Relaxed structures: R-3c Zr3O(11-23) on F-43m GaSb(100)

2 cells of Zr3O(11-23) on 6 of GaSb(100), with [01-1-1] along [001]; the film is strained by +1.3% and −4.2% in the plane and +1.3% along its normal. The learned potential PET-MAD placed the film on the substrate, for up to three pairs of terminations. DFT then relaxed up to 6 Å on each side of the interface, with the rest of the substrate held and the rest of the film rigid, and the same atoms of each slab alone.

The interface (48 Ga, 20 O, 48 Sb and 60 Zr atoms), relaxed in r2SCAN+rVV10:
176
Lattice="4.3202 4.3202 0 -12.9606 12.9606 0 0 0 50.4" pbc="T T F"
Ga -4.312 4.32 7.677
Ga -8.632 8.64 7.677
Ga -12.952 12.96 7.677
Sb -1.82 4.32 7.793
Sb 1.836 4.323 7.797
Sb -6.141 8.64 7.793
Sb -2.484 8.643 7.797
Sb -10.461 12.96 7.793
Sb -6.805 12.963 7.797
Ga -2.161 2.16 9.402
Ga 2.159 2.159 9.4
Ga -6.481 6.48 9.402
Ga -2.162 6.48 9.4
Ga -10.801 10.801 9.402
Ga -6.482 10.8 9.4
Sb 0 2.151 10.974
Sb -4.32 6.472 10.974
Sb -0.001 6.491 10.973
Sb -8.64 10.792 10.974
Sb -4.321 10.811 10.973
Sb -8.641 15.131 10.973
Ga 0 0 12.493
Ga -4.32 4.32 12.493
Ga 0 4.32 12.493
Ga -8.64 8.64 12.493
Ga -4.32 8.64 12.493
Ga -8.64 12.961 12.493
Sb -2.16 4.32 14.02
Sb 2.16 4.32 14.02
Sb -6.48 8.64 14.02
Sb -2.16 8.64 14.02
Sb -10.8 12.961 14.02
Sb -6.48 12.961 14.02
Ga -2.16 2.16 15.548
Ga 2.16 2.16 15.548
Ga -6.48 6.48 15.548
Ga -2.16 6.48 15.548
Ga -10.801 10.801 15.548
Ga -6.48 10.8 15.548
Sb 0 2.16 17.075
Sb -4.32 6.48 17.075
Sb 0 6.48 17.075
Sb -8.64 10.8 17.075
Sb -4.32 10.8 17.075
Sb -8.64 15.121 17.075
Ga 0 0 18.602
Ga -4.32 4.32 18.602
Ga 0 4.32 18.602
Ga -8.64 8.64 18.602
Ga -4.32 8.64 18.602
Ga -8.64 12.961 18.602
Sb -2.16 4.32 20.13
Sb 2.16 4.32 20.13
Sb -6.48 8.64 20.13
Sb -2.16 8.64 20.13
Sb -10.8 12.961 20.13
Sb -6.48 12.961 20.13
Ga -2.16 2.16 21.657
Ga 2.16 2.16 21.657
Ga -6.48 6.48 21.657
Ga -2.16 6.48 21.657
Ga -10.801 10.801 21.657
Ga -6.48 10.8 21.657
Sb 0 2.16 23.185
Sb -4.32 6.48 23.185
Sb 0 6.48 23.185
Sb -8.64 10.8 23.185
Sb -4.32 10.8 23.185
Sb -8.64 15.121 23.185
Ga 0 0 24.712
Ga -4.32 4.32 24.712
Ga 0 4.32 24.712
Ga -8.64 8.64 24.712
Ga -4.32 8.64 24.712
Ga -8.64 12.961 24.712
Sb -6.481 12.982 26.148
Sb -2.174 4.262 26.229
Sb -10.812 13.088 26.179
Sb -6.492 8.498 26.318
Sb -2.105 8.735 26.252
Sb 2.133 4.343 26.376
Ga -2.52 6.495 27.61
Ga -6.361 10.758 27.608
Ga -10.788 10.884 27.623
Ga 1.746 2.159 27.937
Ga -2.107 2.204 28.02
Ga -6.091 6.417 28.088
Sb -9.158 13.402 29.24
Sb -4.207 10.129 29.321
Sb 0.043 8.261 29.427
Ga -3.922 7.114 29.541
Ga -0.147 1.868 29.596
Sb -0.878 5.509 29.638
Ga -6.79 12.015 29.604
Sb -9.288 9.979 29.702
Sb -8.043 16.169 29.673
Zr -6.127 6.226 31.132
Zr -10.489 15.045 31.28
Zr 1.613 6.312 31.54
Zr -4.532 12.144 31.555
Zr -0.152 3.741 31.68
O 1.988 4.159 31.726
O -6.672 8.28 31.704
Zr -7.481 13.689 31.695
Zr -3.191 5.159 31.775
Zr -4.38 8.729 31.858
Zr -7.102 10.407 31.854
Zr -10.079 11.898 31.912
Zr -0.089 0.336 31.999
Zr -1.414 7.506 31.952
O -1.949 3.601 32.923
O -6.244 12.174 32.949
Zr 1.961 3.968 33.973
Zr -6.673 8.201 33.958
Zr -5.292 13.926 34.035
Zr -0.993 5.306 34.091
Zr -3.704 6.862 34.14
Zr -8.034 15.48 34.121
O -1.526 7.42 34.211
O -10.181 11.732 34.192
Zr 0.655 7.926 34.328
Zr -2.106 9.525 34.34
Zr -10.733 13.863 34.335
Zr -0.812 2.268 34.416
Zr -5.116 10.836 34.425
Zr -7.984 12.255 34.353
O -9.863 15.573 35.445
O -5.542 6.92 35.456
Zr 4.06 4.332 36.522
Zr -1.63 7.249 36.494
Zr -4.581 8.653 36.522
Zr -10.27 11.569 36.494
Zr 1.241 5.83 36.58
Zr -7.4 10.15 36.58
O -0.874 2.106 36.724
O -5.194 10.746 36.724
Zr 1.327 2.695 36.865
Zr -1.493 4.202 36.926
Zr -2.993 11.336 36.865
Zr -5.813 12.842 36.926
Zr -4.436 5.602 36.953
Zr -8.756 14.243 36.953
O -0.547 5.921 37.986
O -9.187 10.241 37.986
Zr -0.984 1.977 39.02
Zr 0.371 7.644 39.041
Zr -5.304 10.617 39.02
Zr -8.27 11.965 39.041
Zr -2.409 9.196 39.062
Zr -11.05 13.517 39.062
O -4.525 5.43 39.225
O -8.845 14.07 39.225
Zr 0.575 4.574 39.447
Zr -2.314 5.961 39.39
Zr -5.098 7.538 39.424
Zr -8.065 8.894 39.447
Zr -6.634 14.601 39.39
Zr -9.419 16.179 39.424
O 0.155 0.64 40.442
O -4.165 9.28 40.442
Zr 1.082 2.358 41.482
Zr -4.565 5.277 41.519
Zr -3.239 10.999 41.482
Zr -8.885 13.917 41.519
Zr -1.678 3.933 41.71
Zr -2.967 7.879 41.74
Zr -11.608 12.2 41.74
Zr -5.999 12.573 41.71
Zr 2.71 5.017 41.763
Zr -5.93 9.337 41.763
O 0.563 4.454 41.914
O -8.077 8.774 41.914
Zr 0.037 6.574 41.951
Zr -8.604 10.894 41.951
O -3.497 3.992 42.755
O -7.817 12.632 42.755

The strained slab of R-3c Zr3O(11-23) alone (20 O and 60 Zr atoms), relaxed in r2SCAN+rVV10:
80
Lattice="4.3202 4.3202 0 -12.9606 12.9606 0 0 0 25.6" pbc="T T F"
O 2.061 4.092 7.185
Zr -2.994 4.928 7.166
O -6.58 8.412 7.186
Zr -7.314 13.569 7.166
Zr -0.106 3.479 7.282
Zr -5.834 6.35 7.324
Zr -4.426 12.12 7.283
Zr -10.154 14.99 7.324
Zr -0.022 0.453 7.602
Zr 1.53 6.182 7.584
Zr -1.393 7.634 7.597
Zr -4.343 9.094 7.602
Zr -7.11 10.502 7.584
Zr -10.033 11.954 7.598
O -1.896 3.603 8.598
O -6.216 12.243 8.598
Zr 1.958 3.933 9.642
Zr -0.965 5.356 9.627
Zr -6.683 8.254 9.642
Zr -9.606 9.676 9.627
Zr -3.797 6.83 9.702
Zr -8.117 15.471 9.702
O -1.588 7.456 9.851
O -10.229 11.777 9.851
Zr -3.697 3.728 9.968
Zr -8.017 12.368 9.968
Zr -0.85 2.295 10.097
Zr -2.198 9.544 10.078
Zr -5.17 10.936 10.097
Zr -10.838 13.864 10.078
O -5.565 6.954 11.132
O -9.885 15.595 11.132
Zr -1.682 7.281 12.141
Zr -10.323 11.601 12.141
Zr 4.007 4.364 12.168
Zr 1.188 5.862 12.227
Zr -4.633 8.685 12.168
Zr -7.452 10.182 12.227
O -0.926 2.138 12.371
O -5.247 10.778 12.371
Zr 1.275 2.728 12.511
Zr -3.045 11.368 12.511
Zr -1.546 4.234 12.573
Zr -4.488 5.634 12.6
Zr -5.866 12.874 12.573
Zr -8.808 14.275 12.6
O -0.599 5.953 13.633
O -9.24 10.273 13.633
Zr -1.036 2.009 14.667
Zr 0.318 7.677 14.688
Zr -2.462 9.228 14.709
Zr -5.357 10.65 14.667
Zr -8.322 11.997 14.688
Zr -11.102 13.549 14.709
O -4.577 5.462 14.871
O -8.898 14.102 14.871
Zr -2.366 5.993 15.037
Zr -6.687 14.634 15.037
Zr 0.523 4.606 15.094
Zr -5.151 7.57 15.07
Zr -8.118 8.926 15.094
Zr -9.471 16.211 15.07
O 0.102 0.672 16.089
O -4.218 9.313 16.089
Zr 1.029 2.39 17.129
Zr -3.291 11.031 17.129
Zr -4.617 5.309 17.166
Zr -8.938 13.949 17.166
Zr -1.731 3.965 17.356
Zr 2.658 5.049 17.41
Zr -3.02 7.911 17.387
Zr -5.983 9.369 17.41
Zr -11.66 12.232 17.387
Zr -6.051 12.605 17.356
O 0.51 4.486 17.561
Zr -0.016 6.606 17.598
O -8.13 8.806 17.561
Zr -8.656 10.926 17.598
O -3.55 4.024 18.402
O -7.87 12.664 18.402

The interface (48 Ga, 20 O, 48 Sb and 60 Zr atoms), relaxed in r2SCAN+rVV10:
176
Lattice="4.3202 4.3202 0 -12.9606 12.9606 0 0 0 50.4" pbc="T T F"
Sb 2.071 4.321 6.722
Sb -2.249 8.641 6.722
Sb -6.569 12.961 6.722
Ga 2.164 2.728 8.707
Ga 2.168 5.904 8.71
Ga -2.156 7.048 8.707
Ga -2.153 10.225 8.71
Ga -6.476 11.368 8.707
Ga -6.473 14.545 8.71
Sb 0.003 2.159 10.131
Sb -4.317 6.479 10.131
Sb 0.005 6.491 10.127
Sb -8.637 10.799 10.131
Sb -4.316 10.811 10.127
Sb -8.636 15.131 10.127
Ga -4.298 4.324 11.682
Ga -0.023 4.326 11.671
Ga -8.618 8.645 11.682
Ga -4.343 8.646 11.671
Ga -12.939 12.965 11.682
Ga -8.663 12.966 11.671
Sb -2.16 4.32 13.211
Sb 2.16 4.32 13.211
Sb -6.48 8.64 13.211
Sb -2.16 8.64 13.211
Sb -10.8 12.961 13.211
Sb -6.48 12.961 13.211
Ga -2.16 2.16 14.738
Ga 2.16 2.16 14.738
Ga -6.48 6.48 14.738
Ga -2.16 6.48 14.738
Ga -10.801 10.801 14.738
Ga -6.48 10.8 14.738
Sb 0 2.16 16.266
Sb -4.32 6.48 16.266
Sb 0 6.48 16.266
Sb -8.64 10.8 16.266
Sb -4.32 10.8 16.266
Sb -8.64 15.121 16.266
Ga 0 0 17.793
Ga -4.32 4.32 17.793
Ga 0 4.32 17.793
Ga -8.64 8.64 17.793
Ga -4.32 8.64 17.793
Ga -8.64 12.961 17.793
Sb -2.16 4.32 19.321
Sb 2.16 4.32 19.321
Sb -6.48 8.64 19.321
Sb -2.16 8.64 19.321
Sb -10.8 12.961 19.321
Sb -6.48 12.961 19.321
Ga -2.16 2.16 20.848
Ga 2.16 2.16 20.848
Ga -6.48 6.48 20.848
Ga -2.16 6.48 20.848
Ga -10.801 10.801 20.848
Ga -6.48 10.8 20.848
Sb 0 2.16 22.376
Sb -4.32 6.48 22.376
Sb 0 6.48 22.376
Sb -8.64 10.8 22.376
Sb -4.32 10.8 22.376
Sb -8.64 15.121 22.376
Ga 0 0 23.903
Ga -4.32 4.32 23.903
Ga 0 4.32 23.903
Ga -8.64 8.64 23.903
Ga -4.32 8.64 23.903
Ga -8.64 12.961 23.903
Sb -2.16 4.32 25.43
Sb 2.16 4.32 25.43
Sb -6.48 8.64 25.43
Sb -2.16 8.64 25.43
Sb -10.8 12.961 25.43
Sb -6.48 12.961 25.43
Ga -2.175 2.177 26.936
Ga -2.185 6.434 26.92
Ga -6.358 6.508 26.966
Ga -10.789 10.828 27.025
Ga -6.471 10.808 26.955
Ga -10.781 15.07 26.975
Sb -0.022 6.293 28.431
Sb -4.284 11.003 28.445
Sb -0.039 2.131 28.484
Sb -4.216 6.801 28.532
Sb -8.54 10.878 28.615
Sb -8.648 15.177 28.555
Ga -0.493 8.718 29.407
Ga 3.499 4.445 30.125
Ga 0.326 4.155 30.189
Ga -8.603 8.667 30.242
Ga -8.135 13.044 30.19
Ga -2.653 8.239 30.545
Sb -10.989 12.73 30.467
Sb -2.625 4.129 30.84
Sb -5.455 9.784 30.786
Zr -8.001 10.572 32.234
Zr 2.099 3.181 32.364
Zr -6.583 7.496 32.434
Zr 0.717 6.045 32.457
Zr -0.788 8.937 32.501
O -4.584 6.755 32.706
Zr -9.421 13.341 32.694
O -8.849 15.418 32.711
Zr 0.398 0.404 32.824
Zr -5.314 11.976 32.837
Zr -6.731 14.904 32.769
Zr -0.939 3.279 32.946
Zr -2.421 6.265 32.895
Zr -3.817 9.024 33.006
O -9.329 11.476 33.846
O -0.662 7.146 33.865
Zr -4.711 6.677 34.941
Zr -3.252 3.742 34.971
Zr 2.535 5.26 34.994
Zr -6.136 9.578 34.976
Zr -7.574 12.39 34.963
Zr -8.974 15.365 34.955
O -5.483 11.792 35.104
O -1.149 3.138 35.181
Zr -9.218 9.684 35.202
Zr 0.95 2.498 35.336
Zr -0.567 5.349 35.287
Zr -1.975 8.182 35.409
Zr -3.408 11.177 35.36
Zr -10.641 12.504 35.411
O 2.664 3.473 36.417
O -5.991 7.803 36.408
Zr -1.329 3.039 37.436
Zr -5.65 11.68 37.436
Zr 0.074 0.088 37.464
Zr -2.749 5.909 37.522
Zr -4.246 8.729 37.464
Zr -7.069 14.55 37.522
O -2.153 8.115 37.666
O -10.793 12.435 37.666
Zr -5.883 5.996 37.807
Zr -10.203 14.637 37.807
Zr 1.344 4.554 37.895
Zr -0.056 7.496 37.868
Zr -7.297 8.874 37.895
Zr -8.697 11.816 37.868
O -2.658 4.122 38.928
O -6.978 12.762 38.928
Zr 0.618 2.26 40.004
Zr -0.934 5.04 39.984
Zr -2.281 8.005 39.962
Zr -3.703 10.9 40.004
Zr -10.922 12.325 39.962
Zr -5.254 13.68 39.984
O 1.171 4.464 40.167
O -7.469 8.784 40.167
Zr 1.703 6.675 40.332
Zr -6.938 10.995 40.332
Zr 3.28 3.891 40.366
Zr -4.005 5.244 40.39
Zr -5.361 8.211 40.366
Zr -8.325 13.884 40.39
O -3.618 9.144 41.384
O -12.259 13.464 41.384
Zr -1.9 10.071 42.424
Zr -10.541 14.391 42.424
Zr 1.019 4.424 42.462
Zr -7.622 8.744 42.462
Zr -0.699 1.702 42.682
Zr -0.325 7.311 42.652
Zr -3.562 7.379 42.705
Zr -5.02 10.342 42.682
Zr -8.966 11.631 42.652
Zr -7.882 16.02 42.705
Zr -2.005 4.705 42.893
O -4.124 5.232 42.856
Zr -6.325 13.346 42.893
O -8.445 13.872 42.856
O -0.267 5.492 43.697
O -8.907 9.812 43.697

The interface (48 Ga, 20 O, 48 Sb and 60 Zr atoms), relaxed in r2SCAN+rVV10:
176
Lattice="4.3202 4.3202 0 -12.9606 12.9606 0 0 0 48" pbc="T T F"
Ga -4.312 4.32 6.815
Ga -8.632 8.64 6.815
Ga -12.952 12.96 6.815
Sb -1.82 4.32 6.931
Sb 1.836 4.323 6.935
Sb -6.141 8.64 6.931
Sb -2.484 8.643 6.935
Sb -10.461 12.96 6.931
Sb -6.805 12.963 6.935
Ga -2.161 2.16 8.54
Ga 2.159 2.159 8.538
Ga -6.481 6.48 8.54
Ga -2.162 6.48 8.538
Ga -10.801 10.801 8.54
Ga -6.482 10.8 8.538
Sb 0 2.151 10.112
Sb -4.32 6.472 10.112
Sb -0.001 6.491 10.111
Sb -8.64 10.792 10.112
Sb -4.321 10.811 10.111
Sb -8.641 15.131 10.111
Ga 0 0 11.631
Ga -4.32 4.32 11.631
Ga 0 4.32 11.631
Ga -8.64 8.64 11.631
Ga -4.32 8.64 11.631
Ga -8.64 12.961 11.631
Sb -2.16 4.32 13.158
Sb 2.16 4.32 13.158
Sb -6.48 8.64 13.158
Sb -2.16 8.64 13.158
Sb -10.8 12.961 13.158
Sb -6.48 12.961 13.158
Ga -2.16 2.16 14.685
Ga 2.16 2.16 14.685
Ga -6.48 6.48 14.685
Ga -2.16 6.48 14.685
Ga -10.801 10.801 14.685
Ga -6.48 10.8 14.685
Sb 0 2.16 16.213
Sb -4.32 6.48 16.213
Sb 0 6.48 16.213
Sb -8.64 10.8 16.213
Sb -4.32 10.8 16.213
Sb -8.64 15.121 16.213
Ga 0 0 17.74
Ga -4.32 4.32 17.74
Ga 0 4.32 17.74
Ga -8.64 8.64 17.74
Ga -4.32 8.64 17.74
Ga -8.64 12.961 17.74
Sb -2.16 4.32 19.268
Sb 2.16 4.32 19.268
Sb -6.48 8.64 19.268
Sb -2.16 8.64 19.268
Sb -10.8 12.961 19.268
Sb -6.48 12.961 19.268
Ga -2.16 2.16 20.795
Ga 2.16 2.16 20.795
Ga -6.48 6.48 20.795
Ga -2.16 6.48 20.795
Ga -10.801 10.801 20.795
Ga -6.48 10.8 20.795
Sb 0 2.16 22.323
Sb -4.32 6.48 22.323
Sb 0 6.48 22.323
Sb -8.64 10.8 22.323
Sb -4.32 10.8 22.323
Sb -8.64 15.121 22.323
Ga 0 0 23.85
Ga -4.32 4.32 23.85
Ga 0 4.32 23.85
Ga -8.64 8.64 23.85
Ga -4.32 8.64 23.85
Ga -8.64 12.961 23.85
Sb -2.176 4.372 25.331
Sb -6.478 13.044 25.293
Sb -2.134 8.501 25.383
Sb -6.469 8.641 25.394
Sb -10.793 12.973 25.41
Sb 2.111 4.264 25.453
Ga -2.207 2.214 26.821
Ga -2.028 10.665 26.828
Ga -6.47 10.959 26.84
Ga -6.633 15.133 26.915
Ga 2.03 2.087 27.045
Ga -2.15 6.417 27.09
Sb -4.185 10.848 28.293
Sb -0.206 2.036 28.494
Sb -4.428 6.642 28.605
Ga -6.887 8.944 28.635
Sb -8.754 15.092 28.551
Sb 0.373 7.392 28.716
Ga -7.558 11.883 28.864
Ga -1.189 5.213 29.071
Sb -9.734 10.025 29.173
O -2.693 8.678 30.123
O -11.293 13.041 30.113
Zr -4.654 8.795 30.847
Zr -2.07 10.51 30.807
Zr -10.667 14.865 30.751
Zr 4.076 4.417 30.938
Zr -4.805 12.066 30.885
Zr -0.385 3.479 30.977
Zr -3.43 4.912 31.013
O 1.79 3.973 31.06
Zr -7.689 13.592 31.051
Zr 1.343 6.056 31.176
O -6.934 8.227 31.18
Zr -1.682 7.389 31.272
Zr -7.414 10.363 31.289
Zr -10.304 11.817 31.386
O -2.138 3.441 32.285
O -6.476 12.078 32.316
Zr 1.8 3.814 33.341
Zr -1.198 5.151 33.417
Zr -3.951 6.737 33.411
Zr -6.859 8.091 33.367
Zr -5.509 13.794 33.438
Zr -8.274 15.4 33.424
O -1.733 7.259 33.556
O -10.38 11.592 33.614
Zr 0.465 7.795 33.72
Zr -0.933 2.079 33.775
Zr -2.29 9.368 33.778
Zr -5.242 10.7 33.751
Zr -8.169 12.146 33.778
Zr -10.955 13.715 33.803
O -5.722 6.779 34.833
O -10.048 15.439 34.83
Zr 3.874 4.179 35.893
Zr -1.815 7.096 35.865
Zr -4.766 8.499 35.893
Zr -10.456 11.416 35.865
Zr 1.055 5.676 35.951
Zr -7.586 9.996 35.951
O -1.06 1.952 36.095
O -5.38 10.592 36.095
Zr 1.141 2.542 36.236
Zr -3.179 11.182 36.236
Zr -1.679 4.048 36.297
Zr -4.621 5.449 36.324
Zr -5.999 12.689 36.297
Zr -8.941 14.089 36.324
O -0.741 5.779 37.342
O -9.381 10.099 37.342
Zr -1.153 1.8 38.37
Zr 0.217 7.506 38.391
Zr -5.473 10.44 38.37
Zr -8.423 11.826 38.391
Zr -2.609 8.994 38.469
Zr -11.25 13.315 38.469
O -4.716 5.262 38.608
O -9.037 13.902 38.608
Zr 0.364 4.459 38.82
Zr -2.514 5.86 38.762
Zr -5.329 7.37 38.83
Zr -8.276 8.78 38.82
Zr -6.834 14.5 38.762
Zr -9.649 16.01 38.83
O -0.078 0.49 39.83
O -4.399 9.131 39.83
Zr 0.86 2.237 40.851
Zr -1.939 3.71 40.921
Zr -4.863 5.112 40.891
Zr -3.46 10.877 40.851
Zr -6.259 12.351 40.921
Zr -9.183 13.753 40.891
Zr 2.454 4.956 41.144
Zr -6.186 9.277 41.144
O 0.325 4.346 41.242
Zr -0.405 6.414 41.172
Zr -3.298 7.773 41.247
O -8.316 8.666 41.242
Zr -9.046 10.734 41.172
Zr -11.939 12.093 41.247

The strained slab of R-3c Zr3O(11-23) alone (20 O and 60 Zr atoms), relaxed in r2SCAN+rVV10:
80
Lattice="4.3202 4.3202 0 -12.9606 12.9606 0 0 0 25.6" pbc="T T F"
O -2.789 8.734 7.209
O -11.429 13.054 7.209
O 1.77 3.995 8.025
O -6.87 8.315 8.025
Zr -2.087 10.498 8
Zr -10.727 14.818 8
Zr -0.395 3.427 8.146
Zr -4.715 12.067 8.147
Zr 4.022 4.459 8.2
Zr -4.618 8.78 8.201
Zr -3.365 4.859 8.259
Zr -7.685 13.499 8.259
Zr -1.705 7.464 8.43
Zr -10.345 11.785 8.43
Zr 1.328 6.058 8.456
Zr -7.313 10.378 8.456
O -2.118 3.436 9.498
O -6.438 12.076 9.498
Zr 1.747 3.831 10.514
Zr -1.188 5.171 10.538
Zr -3.955 6.729 10.544
Zr -6.894 8.151 10.514
Zr -5.508 13.812 10.539
Zr -8.275 15.369 10.544
O -1.757 7.279 10.717
O -10.398 11.599 10.717
Zr -0.961 2.091 10.921
Zr 0.451 7.825 10.906
Zr -2.311 9.396 10.92
Zr -5.281 10.732 10.921
Zr -8.19 12.146 10.906
Zr -10.952 13.716 10.92
O -5.735 6.796 11.973
O -10.055 15.437 11.973
Zr 3.859 4.193 13.035
Zr -1.83 7.11 13.007
Zr -4.781 8.514 13.035
Zr -10.471 11.43 13.007
Zr 1.04 5.691 13.093
Zr -7.6 10.011 13.093
O -1.075 1.967 13.237
O -5.395 10.607 13.237
Zr 1.127 2.557 13.378
Zr -1.694 4.063 13.439
Zr -3.193 11.197 13.378
Zr -6.014 12.703 13.439
Zr -4.636 5.463 13.466
Zr -8.956 14.104 13.466
O -0.755 5.793 14.483
O -9.396 10.113 14.483
Zr -1.168 1.814 15.511
Zr 0.202 7.521 15.533
Zr -5.488 10.455 15.511
Zr -8.438 11.841 15.533
Zr -2.624 9.009 15.611
Zr -11.265 13.329 15.611
O -4.731 5.276 15.75
O -9.052 13.917 15.75
Zr -2.529 5.874 15.904
Zr -6.849 14.515 15.904
Zr 0.349 4.474 15.962
Zr -5.344 7.384 15.972
Zr -8.291 8.794 15.962
Zr -9.664 16.024 15.972
O -0.093 0.505 16.971
O -4.413 9.145 16.971
Zr 0.845 2.251 17.993
Zr -4.877 5.127 18.033
Zr -3.475 10.892 17.993
Zr -9.198 13.767 18.033
Zr -1.954 3.725 18.063
Zr -6.274 12.365 18.063
Zr 2.44 4.971 18.286
Zr -0.42 6.429 18.313
Zr -6.201 9.291 18.286
Zr -9.06 10.749 18.313
O 0.31 4.361 18.384
Zr -3.313 7.787 18.389
O -8.331 8.681 18.384
Zr -11.953 12.108 18.389
